Relaxed surfaces of PtCu6O8 (P-1)

Miller indices refer to the conventional cell with roughly a = 5.9 Å, b = 6.3 Å, c = 6.5 Å, alpha = 55.0°, beta = 56.3°, gamma = 65.9°. A slab's termination, or an adsorbate's site, needn't be the most stable one. Unless it was free, the lattice is the bulk crystal's, which may come from another functional.

A (010) slab (36 Cu, 48 O and 6 Pt atoms), relaxed in r2SCAN with the first 34 atoms held:
90
Lattice="6.3999 0 0 0.1636 9.8592 0 0 0 29.2292" pbc="T T F"
O 5.717 4.597 11.882
O 2.599 9.526 11.882
O 0.467 1.832 12.228
O 3.749 6.762 12.228
Cu 2.077 1.149 13.113
Cu 5.276 1.143 13.121
Cu 0.528 3.596 13.106
Cu 2.158 6.072 13.121
Cu 5.359 6.079 13.113
Cu 3.809 8.525 13.106
O 3.683 0.438 13.991
O 0.565 5.368 13.991
O 1.727 2.621 14.349
O 5.009 7.55 14.349
O 5.393 2.232 14.775
O 3.887 4.635 14.791
O 2.275 7.162 14.775
O 0.769 9.564 14.791
Pt 0.642 1.523 15.674
Cu 3.843 1.517 15.661
Cu 2.285 3.989 15.677
Cu 5.485 3.991 15.673
Cu 0.724 6.446 15.661
Pt 3.924 6.452 15.674
Cu 2.367 8.921 15.673
Cu 5.567 8.918 15.677
O 2.294 0.819 16.571
O 0.68 3.34 16.558
O 5.575 5.749 16.571
O 3.962 8.27 16.558
O 5.956 0.428 17.001
O 2.838 5.358 17.001
O 3.988 2.593 17.347
O 0.87 7.523 17.347
O 3.329 1.354 7.174
O 0.211 6.283 7.174
Cu 3.395 3.102 7.747
Cu 0.276 8.032 7.747
Cu 4.925 0.689 7.835
Cu 1.807 5.619 7.835
Cu 1.791 0.693 7.909
Cu 5.073 5.622 7.909
O 3.428 4.827 8.346
O 0.309 9.757 8.346
O 4.84 1.785 9.404
O 1.721 6.714 9.404
O 1.898 1.465 9.712
O 0.413 3.861 9.698
O 5.18 6.395 9.712
O 3.695 8.79 9.698
Cu 0.306 0.776 10.484
Cu 3.588 5.705 10.484
Pt 3.575 0.744 10.572
Cu 2.013 3.217 10.553
Cu 5.198 3.242 10.579
Pt 0.457 5.674 10.572
Cu 5.295 8.147 10.553
Cu 2.079 8.172 10.579
O 3.6 2.585 11.436
O 0.482 7.514 11.436
O 5.219 0.024 11.45
O 2.101 4.954 11.45
Cu 2.379 1.94 18.235
Cu 5.612 1.921 18.221
Cu 4.065 4.346 18.226
Cu 2.493 6.85 18.221
Cu 5.661 6.87 18.235
Cu 0.947 9.276 18.226
O 0.793 1.186 19.03
O 4.075 6.115 19.03
O 5.287 3.37 19.495
O 2.169 8.3 19.495
O 2.437 3.004 19.923
O 5.719 7.933 19.923
O 4.035 0.376 19.979
O 0.917 5.306 19.979
Cu 0.976 2.086 20.814
Pt 4.102 2.254 20.797
Cu 2.54 4.722 20.822
Cu 5.755 4.712 20.779
Cu 4.258 7.015 20.814
Pt 0.984 7.184 20.797
Cu 2.637 9.642 20.779
Cu 5.821 9.652 20.822
O 5.786 1.515 21.594
O 4.177 4.104 21.581
O 2.668 6.444 21.594
O 1.059 9.034 21.581
O 2.717 1.252 21.856
O 5.999 6.181 21.856

A (010) slab (36 Cu, 48 O and 6 Pt atoms), relaxed in r2SCAN with the first 34 atoms held:
90
Lattice="6.3999 0 0 0.1636 9.8592 0 0 0 29.2176" pbc="T T F"
O 3.683 0.438 11.871
O 0.565 5.368 11.871
O 1.727 2.621 12.228
O 5.009 7.55 12.228
O 5.393 2.232 12.655
O 3.887 4.635 12.671
O 2.275 7.162 12.655
O 0.769 9.564 12.671
Cu 3.843 1.517 13.541
Cu 0.724 6.446 13.541
Pt 0.642 1.523 13.554
Cu 2.285 3.989 13.557
Cu 5.485 3.991 13.553
Pt 3.924 6.452 13.554
Cu 2.367 8.921 13.553
Cu 5.567 8.918 13.557
O 0.68 3.34 14.438
O 3.962 8.27 14.438
O 2.294 0.819 14.45
O 5.575 5.749 14.45
O 5.956 0.428 14.881
O 2.838 5.358 14.881
O 3.988 2.593 15.227
O 0.87 7.523 15.227
Cu 2.396 1.904 16.119
Cu 5.598 1.91 16.111
Cu 4.048 4.357 16.104
Cu 2.479 6.84 16.111
Cu 5.678 6.834 16.119
Cu 0.93 9.286 16.104
O 0.804 1.2 16.989
O 4.086 6.129 16.989
O 5.248 3.382 17.347
O 2.13 8.311 17.347
O 5 1.762 7.381
O 1.882 6.692 7.381
O 1.907 1.512 7.627
O 0.4 3.859 7.647
O 5.188 6.442 7.627
O 3.681 8.789 7.647
Pt 3.591 0.776 8.433
Cu 0.309 0.928 8.393
Cu 2.03 3.236 8.408
Cu 5.222 3.252 8.447
Pt 0.473 5.706 8.433
Cu 3.591 5.857 8.393
Cu 2.104 8.181 8.447
Cu 5.312 8.165 8.408
O 3.655 2.658 9.241
O 0.537 7.588 9.241
O 5.253 0.027 9.313
O 2.135 4.957 9.313
O 5.68 4.599 9.733
O 2.562 9.529 9.733
O 0.477 1.85 10.187
O 3.759 6.78 10.187
Cu 2.066 1.138 10.996
Cu 5.298 1.106 11.006
Cu 0.514 3.606 10.992
Cu 2.18 6.035 11.006
Cu 5.348 6.067 10.996
Cu 3.796 8.536 10.992
O 4.085 0.461 17.799
O 2.466 3.023 17.778
O 0.966 5.39 17.799
O 5.748 7.953 17.778
Cu 0.98 2.245 18.716
Pt 4.11 2.303 18.659
Cu 5.771 4.735 18.657
Cu 2.553 4.762 18.681
Pt 0.992 7.233 18.659
Cu 4.261 7.175 18.716
Cu 2.653 9.665 18.657
Cu 5.835 9.691 18.681
O 5.789 1.587 19.521
O 4.153 4.117 19.532
O 2.671 6.517 19.521
O 1.035 9.046 19.532
O 2.845 1.267 19.829
O 6.126 6.197 19.829
O 1.127 3.148 20.906
O 4.409 8.077 20.905
Cu 5.883 2.347 21.331
Cu 2.765 7.277 21.331
Cu 2.745 2.354 21.401
Cu 6.027 7.284 21.401
Cu 1.167 4.871 21.502
Cu 4.449 9.8 21.502
O 4.342 1.693 22.059
O 1.224 6.622 22.059

A (101) slab (36 Cu, 48 O and 6 Pt atoms), relaxed in r2SCAN with the first 30 atoms held:
90
Lattice="7.6644 0 0 0.6717 9.3379 0 0 0 26.1999" pbc="T T F"
O 5.911 2.143 11.623
O 2.415 6.812 11.623
O 3.843 0.586 11.694
O 8.011 5.255 11.694
Cu 1.911 0.211 11.965
Cu 5.743 0.222 11.966
Cu 4.012 2.543 11.968
Cu 7.844 2.551 11.97
Cu 2.246 4.891 11.966
Cu 6.079 4.88 11.965
Cu 4.347 7.22 11.97
Cu 8.18 7.212 11.968
O 4.15 4.512 12.235
O 8.318 9.181 12.235
O 2.103 2.96 12.297
O 6.271 7.629 12.297
O 7.822 2.256 13.87
O 6.107 4.513 13.871
O 4.326 6.925 13.87
O 2.611 9.182 13.871
Pt 7.662 0.285 14.221
Cu 2.078 2.621 14.214
Cu 5.912 2.62 14.225
Pt 4.166 4.954 14.221
Cu 2.416 7.289 14.225
Cu 6.246 7.29 14.214
O 5.72 0.725 14.571
O 4.003 2.986 14.577
O 2.224 5.394 14.571
O 8.171 7.655 14.577
O 0.202 0.772 6.959
O 4.37 5.441 6.959
O 2.227 2.105 7.265
Cu 0.267 2.63 7.329
O 6.395 6.774 7.265
Cu 4.435 7.299 7.33
Cu 1.931 0.266 7.388
Cu 6.099 4.935 7.388
Cu 4.008 2.566 7.504
Cu 8.176 7.235 7.504
O 5.845 3.062 7.684
O 7.886 4.521 7.718
O 2.348 7.731 7.685
O 4.39 9.19 7.718
Cu 6.768 0.224 8.241
Cu 3.272 4.893 8.241
O 4.028 2.138 9.427
O 0.532 6.807 9.428
O 2.269 4.348 9.619
O 6.437 9.017 9.619
Pt 3.817 0.172 9.707
Cu 2.039 2.451 9.711
Cu 5.909 2.557 9.667
Pt 7.985 4.841 9.707
Cu 6.207 7.12 9.71
Cu 2.413 7.226 9.667
O 1.868 0.568 10.04
O 6.036 5.237 10.04
O 7.799 2.872 10.053
O 4.302 7.54 10.053
O 2.089 2.27 16.129
O 6.257 6.939 16.129
O 7.686 0.715 16.217
O 4.189 5.384 16.217
Cu 1.949 0.355 16.407
Cu 6.117 5.023 16.407
Cu 5.752 0.356 16.478
Cu 0.214 2.662 16.531
Cu 3.982 2.735 16.493
Cu 2.255 5.025 16.478
Cu 4.382 7.331 16.531
Cu 8.15 7.404 16.493
O 5.93 3.107 16.69
O 0.369 4.632 16.689
O 2.433 7.776 16.69
O 4.537 9.301 16.689
O 5.615 0.035 18.384
O 3.986 2.498 18.396
O 2.118 4.704 18.385
O 8.154 7.167 18.396
Cu 5.887 2.78 18.622
Cu 2.39 7.449 18.622
Pt 3.654 0.499 18.652
Pt 7.822 5.168 18.652
Cu 2.032 2.892 18.973
O 7.654 3.192 19.009
Cu 6.2 7.561 18.973
O 4.158 7.861 19.009
O 2.181 1.122 19.608
O 6.349 5.791 19.608

A (100) slab (36 Cu, 48 O and 6 Pt atoms), relaxed in r2SCAN with the first 34 atoms held:
90
Lattice="6.3999 0 0 0.6413 10.3493 0 0 0 28.4577" pbc="T T F"
O 5.315 1.153 11.596
O 2.435 6.328 11.596
O 3.484 4.036 11.986
O 0.605 9.211 11.986
Cu 6.525 2.216 12.766
Cu 1.883 4.817 12.755
Cu 5.083 4.814 12.752
Cu 3.646 7.391 12.766
Cu 2.204 9.988 12.752
Cu 5.404 9.992 12.755
O 3.157 0.419 13.526
O 6.677 5.593 13.526
O 1.325 3.302 13.913
O 4.846 8.477 13.913
O 6.465 1.089 14.381
O 4.99 3.666 14.36
O 3.585 6.263 14.381
O 2.111 8.841 14.36
Cu 1.675 1.863 15.187
Cu 4.873 1.87 15.194
Cu 3.44 4.437 15.198
Pt 6.639 4.452 15.194
Cu 1.994 7.045 15.194
Cu 5.195 7.038 15.187
Pt 3.76 9.626 15.194
Cu 6.961 9.612 15.198
O 4.77 0.06 16.022
O 3.281 2.627 16.019
O 1.891 5.235 16.022
O 6.801 7.802 16.019
O 2.033 0.428 16.472
O 5.553 5.603 16.472
O 6.602 3.311 16.862
O 3.723 8.486 16.862
O 3.217 1.252 7.028
O 6.738 6.427 7.028
Cu 1.571 1.032 7.74
Cu 5.091 6.206 7.74
Cu 4.714 0.529 7.86
Cu 1.834 5.704 7.86
Cu 3.679 2.744 8.04
Cu 0.8 7.918 8.04
O 6.353 1.111 8.577
O 3.474 6.286 8.578
O 4.619 3.995 9.089
O 1.74 9.17 9.089
O 1.837 4.386 9.413
O 5.358 9.561 9.413
O 3.357 1.795 9.727
O 0.478 6.97 9.727
Cu 6.698 5.138 10.326
Pt 3.498 5.162 10.273
Cu 3.819 10.313 10.326
Pt 7.019 10.337 10.273
Cu 1.753 2.604 10.354
Cu 4.953 2.622 10.417
Cu 2.074 7.797 10.417
Cu 5.274 7.779 10.354
O 1.614 0.756 11.14
O 5.135 5.931 11.14
O 6.591 3.36 11.162
O 3.712 8.535 11.162
Cu 1.773 4.082 17.626
Cu 5.045 4.102 17.645
Cu 2.166 9.277 17.645
Cu 5.294 9.257 17.626
Cu 3.234 1.558 17.677
Cu 6.755 6.732 17.677
O 3.385 4.847 18.336
O 6.905 10.021 18.336
O 4.466 2.652 18.826
O 1.587 7.827 18.826
O 1.706 3.072 19.287
O 5.226 8.247 19.287
O 3.207 0.562 19.359
O 6.728 5.737 19.359
Cu 1.529 1.32 20.104
Cu 4.819 1.306 20.079
Pt 3.365 3.925 20.074
Cu 1.939 6.481 20.079
Cu 5.049 6.495 20.104
Pt 6.886 9.1 20.074
Cu 6.548 3.894 20.179
Cu 3.669 9.069 20.179
O 6.319 2.087 20.74
O 3.44 7.262 20.74
O 4.961 4.72 20.84
O 2.082 9.894 20.84
O 2.155 4.997 21.101
O 5.675 10.172 21.101

A (011) slab (36 Cu, 48 O and 6 Pt atoms), relaxed in r2SCAN with the first 30 atoms held:
90
Lattice="7.6644 0 0 -0.0004 9.0296 0 0 0 26.7173" pbc="T T F"
O 4.592 2.084 11.777
O 6.492 4.365 11.823
O 0.76 6.599 11.777
O 2.659 8.879 11.823
Cu 2.668 1.744 12.175
Cu 6.501 1.742 12.183
Cu 0.737 4 12.178
Cu 4.567 3.99 12.176
Cu 2.669 6.257 12.183
Cu 6.5 6.259 12.175
Cu 0.734 8.504 12.176
Cu 4.569 8.515 12.178
O 2.647 3.635 12.53
O 6.479 8.149 12.53
O 0.736 1.385 12.571
O 4.568 5.899 12.571
O 6.332 1.407 14.13
O 0.545 4.286 14.083
O 2.5 5.921 14.13
O 4.377 8.801 14.083
Cu 0.567 1.667 14.503
Cu 4.4 1.665 14.514
Pt 2.487 3.923 14.511
Cu 0.568 6.18 14.514
Cu 4.399 6.181 14.503
Pt 6.319 8.437 14.511
O 2.471 1.924 14.891
O 4.428 3.559 14.941
O 6.303 6.439 14.891
O 0.596 8.074 14.941
O 6.801 0.092 7.158
O 2.969 4.606 7.158
O 1.1 2.344 7.36
O 4.932 6.859 7.36
Cu 6.787 1.961 7.458
Cu 1.056 4.235 7.531
Cu 2.955 6.476 7.458
Cu 4.888 8.75 7.531
Cu 2.915 2.057 7.681
Cu 4.694 4.256 7.655
Cu 6.747 6.572 7.681
Cu 0.861 8.771 7.655
O 4.799 1.647 7.846
O 6.647 3.869 7.811
O 0.966 6.162 7.846
O 2.814 8.384 7.811
O 2.821 1.574 9.586
O 4.656 4.464 9.575
O 6.653 6.089 9.586
O 0.824 8.979 9.575
Cu 4.73 1.821 9.831
Cu 0.866 1.868 9.845
Pt 6.613 4.093 9.847
Cu 0.898 6.336 9.831
Cu 4.698 6.383 9.845
Pt 2.781 8.607 9.847
O 6.612 2.093 10.212
O 2.779 6.608 10.212
O 0.9 3.758 10.258
O 4.732 8.272 10.258
O 0.448 1.912 16.454
O 2.375 4.211 16.505
O 4.28 6.427 16.454
O 6.207 8.725 16.505
Cu 2.357 1.586 16.846
Cu 6.188 1.608 16.795
Cu 4.265 3.869 16.842
Cu 2.356 6.123 16.794
Cu 6.189 6.101 16.846
Cu 0.433 8.384 16.843
Cu 0.438 3.808 16.888
Cu 4.27 8.322 16.888
O 6.138 3.515 17.008
O 2.305 8.03 17.008
O 4.256 1.225 17.094
O 0.424 5.74 17.094
O 2.285 1.321 18.809
O 4.14 4.154 18.757
O 6.117 5.835 18.809
O 0.308 8.669 18.757
Cu 4.185 1.538 19.028
Cu 0.352 6.052 19.028
Cu 0.259 1.535 19.124
Cu 4.091 6.049 19.123
O 0.299 3.431 19.209
Pt 6.061 3.819 19.18
O 4.13 7.946 19.206
Pt 2.228 8.334 19.18
O 5.958 1.847 19.474
O 2.125 6.362 19.475
